Relaxed crystal structures

KLiTiO3 (Cmcm), relaxed in r2SCAN:
{"group": "Cmcm", "cell": {"a": 5.492, "b": 10.126, "c": 5.398}, "sites": [["K", "4c", 0, 0.2296, 0.25], ["Li", "4c", 0, 0.9298, 0.25], ["Ti", "4c", 0, 0.5576, 0.25], ["O", "4c", 0, 0.7308, 0.25], ["O", "8e", 0.2675, 0, 0]]}

KLiTiO3 (C2/c), relaxed in r2SCAN:
{"group": "C2/c", "cell": {"a": 5.493, "b": 10.128, "c": 5.399, "beta": 91.52}, "sites": [["K", "4e", 0, 0.2298, 0.25], ["Li", "4e", 0, 0.9298, 0.25], ["Ti", "4e", 0, 0.5576, 0.25], ["O", "4e", 0, 0.7307, 0.25], ["O", "8f", 0.2675, -0.0033, 0.998]]}

MgTiO3 (R-3), relaxed in PBEsol:
{"group": "R-3", "cell": {"a": 5.05, "c": 13.859}, "sites": [["Mg", "6c", 0, 0, 0.1449], ["Ti", "6c", 0, 0, 0.3557], ["O", "18f", 0.0178, 0.3728, 0.9201]]}
